Relaxed surfaces of SrPd2As2 (P4/mmm)

Miller indices refer to the conventional cell with roughly a = 4.3 Å, c = 5.5 Å. A slab's termination, or an adsorbate's site, needn't be the most stable one. Unless it was free, the lattice is the bulk crystal's, which may come from another functional.

A (001) slab (12 As, 12 Pd and 6 Sr atoms), relaxed in r2SCAN:
30
Lattice="6.0716 0 0 0 6.0716 0 0 0 31.8753" pbc="T T F"
Sr 0 0 8.186
As 3.036 0 8.989
As 0 3.036 8.989
Pd 1.534 1.534 10.462
Pd 4.538 1.534 10.462
Pd 1.534 4.538 10.462
Pd 4.538 4.538 10.462
As 3.036 0 11.775
As 0 3.036 11.775
Sr 0 0 13.153
Sr 3.036 3.036 13.197
As 3.036 0 14.549
As 0 3.036 14.549
Pd 1.518 1.518 15.938
Pd 4.554 1.518 15.938
Pd 1.518 4.554 15.938
Pd 4.554 4.554 15.938
As 3.036 0 17.326
As 0 3.036 17.326
Sr 0 0 18.679
Sr 3.036 3.036 18.722
As 3.036 0 20.1
As 0 3.036 20.1
Pd 1.502 1.502 21.413
Pd 4.57 1.502 21.413
Pd 1.502 4.57 21.413
Pd 4.57 4.57 21.413
As 3.036 0 22.887
As 0 3.036 22.887
Sr 3.036 3.036 23.689

A (001) slab (6 As, 6 Pd and 3 Sr atoms), relaxed in r2SCAN with the first 5 atoms held:
15
Lattice="4.2933 0 0 0 4.2933 0 0 0 30.5353" pbc="T T F"
Sr 0 0 13.192
As 2.147 2.147 14.532
Pd 2.147 0 15.938
Pd 0 2.147 15.938
As 2.147 2.147 17.344
Sr 0 0 8.121
As 2.147 2.147 8.821
Pd 2.147 0 10.419
Pd 0 2.147 10.419
As 2.147 2.147 11.781
Sr 0 0 18.801
As 2.147 2.147 20.108
Pd 2.147 0 21.526
Pd 0 2.147 21.526
As 2.147 2.147 22.812

A (103) slab (28 As, 28 Pd and 14 Sr atoms), relaxed in r2SCAN:
70
Lattice="8.5866 0 0 0 14.0018 0 0 0 27.1874" pbc="T T F"
Sr 0 0.519 8.128
As 2.203 2.761 8.217
As 6.383 2.761 8.217
Pd 0 6.992 8.547
Pd 2.104 5.267 8.928
Pd 6.482 5.267 8.928
As 2.254 7.728 8.922
As 6.333 7.728 8.922
Pd 0 3.38 9.527
Pd 4.293 3.366 9.53
Sr 0 10.169 9.514
Sr 4.293 10.228 9.455
As 2.13 12.633 9.582
As 6.456 12.633 9.582
Pd 2.192 1.148 10.283
Pd 6.395 1.148 10.283
As 2.142 3.562 10.799
As 6.445 3.562 10.799
Pd 0 13.106 11.032
Pd 4.293 13.096 10.964
Sr 4.293 6.143 11.125
Sr 0 6.102 11.336
As 2.146 8.569 11.348
As 6.44 8.569 11.348
Pd 2.157 11.118 11.746
Pd 6.43 11.118 11.746
As 2.158 13.609 12.265
As 6.429 13.609 12.265
Pd 4.293 9.165 12.588
Pd 0 9.081 12.661
Sr 0 2.097 12.813
Sr 4.293 2.118 12.843
As 2.151 4.608 13.264
As 6.435 4.608 13.264
Pd 2.147 7.18 13.594
Pd 6.44 7.18 13.594
As 2.142 9.753 13.923
As 6.445 9.753 13.923
Sr 0 12.243 14.345
Sr 4.293 12.263 14.374
Pd 4.293 5.28 14.527
Pd 0 5.195 14.599
As 2.136 0.752 14.922
As 6.451 0.752 14.922
Pd 2.136 3.242 15.442
Pd 6.45 3.242 15.442
As 2.147 5.791 15.839
As 6.44 5.791 15.839
Sr 4.293 8.258 15.851
Sr 0 8.217 16.062
Pd 0 1.265 16.223
Pd 4.293 1.255 16.156
As 2.152 10.799 16.388
As 6.435 10.799 16.388
Pd 2.101 13.213 16.905
Pd 6.485 13.213 16.905
As 2.163 1.727 17.605
As 6.424 1.727 17.605
Sr 0 4.132 17.732
Sr 4.293 4.192 17.673
Pd 0 10.995 17.658
Pd 4.293 10.98 17.66
As 2.039 6.632 18.265
As 6.547 6.632 18.265
Pd 2.189 9.094 18.259
Pd 6.398 9.094 18.259
Pd 4.293 7.368 18.641
As 2.09 11.6 18.971
As 6.497 11.6 18.971
Sr 4.293 13.841 19.06

A (102) slab (24 As, 24 Pd and 12 Sr atoms), relaxed in r2SCAN:
60
Lattice="8.5866 0 0 0 10.1926 0 0 0 29.2794" pbc="T T F"
Pd 0 10.043 8.499
As 2.257 0.613 8.812
As 6.33 0.613 8.812
As 2.162 5.619 8.788
As 6.425 5.619 8.788
Sr 0 3.187 8.995
Sr 4.293 3.192 8.976
Pd 2.09 8.331 9.096
Pd 6.497 8.331 9.096
Pd 0 6.435 9.907
Pd 4.293 6.447 9.948
As 2.125 1.844 11.049
As 6.461 1.844 11.049
Pd 2.174 4.414 11.135
Pd 6.413 4.414 11.135
As 2.136 6.897 11.148
As 6.451 6.897 11.148
Sr 4.293 9.546 11.158
Sr 0 9.536 11.37
Pd 4.293 2.586 12.234
Pd 0 2.57 12.314
Pd 2.163 0.798 13.399
Pd 6.423 0.798 13.399
As 2.162 3.382 13.5
As 6.425 3.382 13.5
Sr 0 5.911 13.464
Sr 4.293 5.922 13.479
As 2.159 8.417 13.52
As 6.428 8.417 13.52
Pd 4.293 9.226 14.613
Pd 0 9.186 14.666
Sr 0 2.297 15.8
Sr 4.293 2.308 15.815
As 2.131 4.837 15.779
As 6.455 4.837 15.779
As 2.135 9.995 15.759
As 6.452 9.995 15.759
Pd 2.13 7.421 15.881
Pd 6.457 7.421 15.881
Pd 0 5.633 17.045
Pd 4.293 5.65 16.965
Sr 4.293 8.876 17.91
As 2.158 1.322 18.132
As 6.429 1.322 18.132
Pd 2.12 3.805 18.144
Pd 6.467 3.805 18.144
Sr 0 8.866 18.121
As 2.168 6.375 18.231
As 6.419 6.375 18.231
Pd 0 1.772 19.332
Pd 4.293 1.784 19.372
Pd 2.203 10.081 20.183
Pd 6.383 10.081 20.183
Sr 0 5.027 20.303
Sr 4.293 5.032 20.284
As 2.132 2.6 20.491
As 6.455 2.6 20.491
As 2.037 7.607 20.467
As 6.55 7.607 20.467
Pd 4.293 8.368 20.781

A (112) slab (24 As, 24 Pd and 12 Sr atoms), relaxed in r2SCAN:
60
Lattice="6.0716 0 0 0 16.3737 0 0 0 27.6187" pbc="T T F"
Sr 0 0.417 8.075
As 3.036 9.433 8.635
As 3.036 0.979 8.683
As 0 5.039 8.671
As 0 13.504 8.754
Pd 1.467 3.102 8.969
Pd 4.604 3.102 8.969
Pd 1.496 11.496 8.987
Pd 4.576 11.496 8.987
Sr 3.036 6.068 9.586
Sr 3.036 14.272 9.811
As 0 6.729 10.546
Pd 1.478 8.832 10.623
Pd 4.594 8.832 10.623
As 3.036 10.769 10.773
As 0 15.079 10.791
Pd 1.539 0.799 10.862
Pd 4.532 0.799 10.862
As 3.036 2.828 10.88
Sr 0 3.733 11.836
Sr 0 11.929 11.774
Pd 1.514 6.558 12.669
Pd 4.557 6.558 12.669
As 0 8.662 12.728
As 3.036 4.534 12.81
As 3.036 12.867 12.761
Pd 1.51 14.914 12.844
Pd 4.562 14.914 12.844
As 0 0.632 12.924
Sr 3.036 9.566 13.697
Sr 3.036 1.486 13.921
As 0 10.42 14.694
As 3.036 6.517 14.809
Pd 1.51 12.511 14.775
Pd 4.562 12.511 14.775
As 0 2.39 14.89
Pd 1.514 4.494 14.95
Pd 4.557 4.494 14.95
As 3.036 14.559 14.858
Sr 0 7.319 15.782
Sr 0 15.496 15.845
As 3.036 8.224 16.738
As 3.036 0.283 16.845
Pd 1.539 10.252 16.756
Pd 4.532 10.252 16.756
As 0 12.347 16.828
Pd 1.478 2.22 16.996
Pd 4.594 2.22 16.996
As 0 4.323 17.073
Sr 3.036 13.154 17.807
Sr 3.036 4.984 18.032
Pd 1.467 7.95 18.649
Pd 4.604 7.95 18.649
Pd 1.496 15.93 18.632
Pd 4.576 15.93 18.632
As 0 6.013 18.947
As 3.036 10.072 18.936
As 0 13.921 18.864
As 3.036 1.619 18.983
Sr 0 10.635 19.544
